Relaxed structures from a DFT study of an interstitial N2 molecule in amorphous InGaZnO4 of low density (5.53 g/cm³)

They can include metastable forms and reference structures, such as a clean host or a free molecule. Learned potentials proposed many of the starting structures, and made any amorphous part.

A periodic cell (Ga24In24N2O96Zn24), relaxed in r2SCAN:
170
Lattice="13.19 0 0 0 13.19 0 0 0 13.19" pbc="T T T"
O 1.666 3.671 0.011
O 5.944 11.121 0.009
Zn 8.374 7.679 0.139
In 8.02 4.765 0.151
O 11.29 11.721 0.31
O 5.583 0.944 0.376
In 11.383 4.725 0.374
Zn 12.857 7.757 0.385
Ga 3.13 7.198 0.479
O 0.336 0.768 0.56
O 9.677 8.958 0.623
Ga 5.736 9.407 0.594
Zn 9.406 12.591 0.594
O 9.917 1.27 0.696
O 4.43 3.84 0.676
O 4.583 8.056 1.177
O 7.406 3.024 1.251
Zn 11.753 1.226 1.451
O 7.638 6.423 1.521
O 0.642 11.247 1.523
O 9.758 4.689 1.7
Zn 1.393 4.411 1.775
O 2.371 6.194 1.795
O 3.341 12.571 1.823
Ga 12.046 11.318 1.942
O 12.736 4.735 2.029
Zn 1.474 13.039 1.959
O 8.771 11.561 2.058
In 6.446 1.295 2.209
O 13.178 7.871 2.249
O 6.719 9.185 2.238
In 9.186 2.703 2.41
Ga 4.213 3.869 2.486
In 9.062 9.566 2.543
In 5.97 7.103 2.647
O 11.604 12.828 2.944
O 11.236 2.446 2.971
O 2.533 3.587 3.096
Ga 1.413 7.066 3.104
O 11.182 10.177 3.102
O 5.186 5.256 3.179
O 6.066 12.653 3.198
O 8.203 1.154 3.333
O 5.381 2.678 3.397
In 9.14 5.926 3.362
O 9.834 7.854 3.428
Ga 4.267 12.333 3.39
O 0.895 0.869 3.519
Zn 11.739 8.315 3.495
Ga 11.978 4.061 3.554
In 8.1 12.38 3.838
Ga 6.103 9.934 3.868
Zn 12.251 1.097 4.1
O 8.367 3.943 4.105
O 4.443 10.652 4.095
Ga 6.542 4.419 4.229
O 2.376 8.164 4.238
N 0.925 10.449 4.242
N 1.698 11.222 4.204
O 7.207 6.311 4.339
O 10.906 5.239 4.433
O 3.674 0.493 4.477
O 0.908 5.877 4.506
O 7.771 10.341 4.483
Zn 11.094 11.599 4.503
O 5.468 8.314 4.584
Zn 1.646 4.09 4.731
Ga 1.968 0.95 4.935
O 13.02 3.303 4.952
Zn 3.702 9.14 5.218
In 4.755 2.065 5.349
O 12.531 8.049 5.303
O 9.425 12.081 5.481
Zn 12.138 6.132 5.617
Zn 1.288 7.507 5.649
O 5.87 3.736 5.809
Ga 6.563 7.359 5.762
O 11.669 1.095 5.92
O 2.514 2.593 5.875
O 12.06 11.049 6.025
Zn 9.045 3.747 6.075
O 1.618 13.025 6.355
O 7.973 8.264 6.523
Ga 12.235 2.752 6.558
In 8.388 10.418 6.692
In 10.011 0.307 6.941
O 8.703 1.96 6.926
O 8.17 5.333 6.854
In 11.886 9.128 6.92
O 4.905 0.835 7.002
O 5.452 6.613 6.986
O 10.775 6.781 7.135
O 3.456 9.569 7.125
O 10.803 3.729 7.155
O 6.523 11.169 7.216
Zn 6.307 4.897 7.313
O 13.085 5.323 7.361
Ga 8.932 6.917 7.4
In 0.002 12.101 7.358
O 1.337 7.6 7.503
Ga 1.988 2.877 7.679
In 3.184 13.024 7.731
O 10.059 9.592 7.773
O 0.248 2.34 7.94
Ga 11.372 5.25 8.039
O 0.294 10.055 8.133
O 2.441 4.539 8.18
Ga 2.032 9.149 8.194
Zn 5.115 10.25 8.216
Zn 6.856 12.743 8.18
O 8.851 12.332 8.299
Ga 1.326 5.994 8.416
O 11.61 13.088 8.426
Zn 5.157 2.053 8.513
Zn 4.96 7.377 8.693
O 3.095 1.799 8.783
O 5.489 3.921 8.838
In 8.265 2.274 8.922
O 3.972 11.645 9.014
O 1.319 12.717 9.018
O 6.607 1.07 9.248
O 8.926 7.293 9.21
O 3.212 6.74 9.397
O 5.844 8.935 9.371
O 8.243 4.221 9.532
Zn 3.864 4.877 9.515
Ga 9.989 8.893 9.507
In 13.028 0.972 9.591
O 11.714 8.144 9.846
O 11.231 5.243 9.859
O 5.95 6.278 10.08
O 1.929 9.145 10.075
In 10.06 12.515 10.068
O 0.79 6.38 10.217
O 9.453 1.346 10.274
Ga 6.598 4.612 10.25
In 12.998 9.824 10.303
O 11.073 10.679 10.31
In 7.255 7.859 10.549
Zn 9.43 5.333 10.623
In 2.62 11.708 10.581
Ga 2.907 1.856 10.658
Ga 12.206 6.564 10.692
O 1.077 1.995 10.948
Ga 2.278 7.37 10.906
O 8.847 9.344 10.885
O 3.671 3.496 10.984
O 11.733 0.521 11.195
O 0.68 11.452 11.433
O 3.428 0.322 11.456
O 6.621 3.977 11.928
O 8.358 6.384 11.878
In 10.327 2.07 11.966
O 9.01 11.862 11.978
Zn 7.53 10.649 12.071
O 9.769 4.074 12.22
O 3.271 6.135 12.155
In 10.473 10.106 12.301
O 12.56 9.309 12.445
O 3.21 10.883 12.444
O 12.066 6.371 12.513
O 6.871 8.755 12.504
Zn 12.701 12.622 12.456
Ga 3.26 4.334 12.557
Ga 0.581 2.305 12.694
O 1.844 8.16 12.717
O 12.064 2.856 12.949
Zn 5.832 2.681 12.961
In 1.347 10.206 13.081
In 4.368 12.516 13.162

A periodic cell (Ga24In24N2O96Zn24), relaxed in HSE06:
170
Lattice="13.19 0 0 0 13.19 0 0 0 13.19" pbc="T T T"
O 1.665 3.666 0.017
Zn 8.394 7.673 0.118
In 8.014 4.759 0.151
O 11.3 11.708 0.308
O 5.619 0.925 0.374
In 11.377 4.72 0.379
Zn 12.816 7.769 0.396
Ga 3.137 7.206 0.477
O 0.327 0.776 0.557
O 9.687 8.967 0.6
Ga 5.758 9.391 0.581
Zn 9.414 12.576 0.592
O 9.924 1.26 0.695
O 4.417 3.811 0.675
O 4.61 8.039 1.161
O 7.415 3.026 1.257
Zn 11.745 1.211 1.464
O 7.65 6.419 1.507
O 0.651 11.245 1.505
O 9.758 4.685 1.705
Zn 1.396 4.44 1.766
O 2.358 6.231 1.796
O 3.359 12.591 1.82
Ga 12.06 11.319 1.939
O 12.73 4.722 2.02
Zn 1.481 13.046 1.952
O 8.78 11.555 2.074
In 6.452 1.298 2.208
O 6.732 9.175 2.227
O 13.16 7.873 2.256
In 9.184 2.707 2.417
Ga 4.22 3.858 2.484
In 9.08 9.567 2.514
In 5.988 7.09 2.627
O 11.63 12.83 2.94
O 11.231 2.456 2.969
O 2.538 3.624 3.094
O 5.219 5.24 3.144
Ga 1.402 7.085 3.111
O 11.187 10.188 3.102
O 6.073 12.669 3.204
O 8.212 1.139 3.308
In 9.139 5.927 3.348
O 5.366 2.654 3.389
O 9.821 7.858 3.398
Ga 4.279 12.335 3.386
O 0.908 0.861 3.534
Ga 11.971 4.074 3.549
Zn 11.727 8.321 3.504
Ga 6.102 9.915 3.848
In 8.091 12.377 3.836
Zn 12.263 1.12 4.096
O 8.365 3.94 4.107
O 4.453 10.648 4.073
Ga 6.551 4.423 4.225
N 0.915 10.458 4.245
N 1.698 11.212 4.205
O 7.21 6.307 4.325
O 2.344 8.174 4.264
O 10.902 5.261 4.405
O 3.679 0.482 4.484
O 0.888 5.885 4.494
O 7.748 10.351 4.487
Zn 11.086 11.62 4.493
O 5.467 8.3 4.558
Zn 1.629 4.094 4.722
Ga 1.978 0.934 4.948
O 13.003 3.31 4.95
Zn 3.699 9.141 5.21
In 4.739 2.068 5.337
O 12.494 8.065 5.335
O 9.409 12.075 5.483
Zn 12.07 6.154 5.647
Ga 6.551 7.349 5.745
Zn 1.252 7.478 5.66
O 5.84 3.74 5.783
O 11.654 1.103 5.91
O 2.502 2.588 5.874
O 12.068 11.114 6.029
Zn 9.026 3.732 6.103
O 1.638 13.018 6.373
O 7.969 8.242 6.497
Ga 12.228 2.747 6.555
In 8.373 10.379 6.656
In 10.023 0.294 6.939
O 8.128 5.313 6.858
In 11.889 9.215 6.897
O 4.877 0.865 6.994
O 8.722 1.944 6.962
O 5.441 6.628 6.978
O 10.732 6.729 7.145
O 3.46 9.569 7.128
O 10.808 3.725 7.158
Zn 6.256 4.895 7.299
O 6.564 11.151 7.272
O 13.067 5.346 7.38
Ga 8.903 6.889 7.392
In 0.023 12.122 7.377
O 1.373 7.588 7.508
Ga 1.987 2.876 7.677
In 3.194 13.04 7.745
O 10.056 9.589 7.751
O 0.247 2.345 7.934
Ga 11.363 5.234 8.06
O 0.297 10.064 8.121
O 2.418 4.539 8.186
Ga 2.036 9.147 8.19
Zn 5.111 10.252 8.239
Zn 6.924 12.72 8.232
O 8.899 12.365 8.333
Ga 1.311 5.996 8.428
O 11.636 13.111 8.421
Zn 5.169 2.048 8.514
Zn 4.963 7.368 8.709
O 3.09 1.808 8.789
O 5.481 3.921 8.846
In 8.284 2.243 8.949
O 3.947 11.65 9.016
O 1.322 12.743 9.029
O 8.902 7.308 9.185
O 6.615 1.068 9.251
O 3.218 6.729 9.424
O 5.84 8.93 9.389
O 8.242 4.184 9.545
Zn 3.843 4.861 9.519
Ga 9.985 8.869 9.482
In 13.036 0.991 9.591
O 11.226 5.249 9.875
O 11.704 8.149 9.866
O 5.983 6.274 10.07
O 1.905 9.131 10.063
In 10.094 12.527 10.081
Ga 6.601 4.603 10.249
O 0.782 6.385 10.227
O 9.454 1.338 10.316
In 13.001 9.819 10.299
O 11.098 10.699 10.313
In 7.265 7.856 10.541
Zn 9.429 5.282 10.645
In 2.62 11.745 10.591
Ga 2.902 1.861 10.66
Ga 12.2 6.568 10.705
Ga 2.273 7.372 10.91
O 8.87 9.336 10.87
O 1.079 1.993 10.957
O 3.661 3.494 10.994
O 11.749 0.533 11.188
O 0.687 11.443 11.422
O 3.443 0.338 11.46
O 6.62 3.981 11.931
O 8.367 6.37 11.873
In 10.334 2.064 11.986
O 9.023 11.847 11.976
Zn 7.53 10.648 12.052
O 9.762 4.055 12.247
O 3.256 6.126 12.172
In 10.482 10.107 12.279
O 12.573 9.31 12.44
O 3.198 10.922 12.439
Zn 12.704 12.618 12.447
O 12.048 6.368 12.524
O 6.891 8.753 12.489
Ga 3.253 4.329 12.564
Ga 0.573 2.311 12.697
O 1.882 8.185 12.706
O 12.063 2.875 12.924
Zn 5.836 2.677 12.967
In 1.354 10.21 13.063
O 5.932 11.101 13.178
In 4.382 12.519 13.164
